Relaxed crystal structures

Mg3Mn4Si4 (Immm), relaxed in r2SCAN:
{"group": "Immm", "cell": {"a": 3.97, "b": 6.911, "c": 12.965}, "sites": [["Mg", "2a", 0, 0, 0], ["Mg", "4j", 0.5, 0, 0.3758], ["Mn", "8l", 0, 0.3015, 0.3246], ["Si", "4h", 0, 0.1773, 0.5], ["Si", "4i", 0, 0, 0.2219]]}

Mn5Ga2Si (Cmcm), relaxed in r2SCAN:
{"group": "Cmcm", "cell": {"a": 12.56, "b": 7.176, "c": 4.988}, "sites": [["Mn", "8e", 0.3407, 0, 0], ["Mn", "4c", 0, 0.242, 0.25], ["Mn", "8g", 0.1148, 0.8789, 0.25], ["Si", "4c", 0, 0.6013, 0.25], ["Ga", "8g", 0.2983, 0.696, 0.25]]}
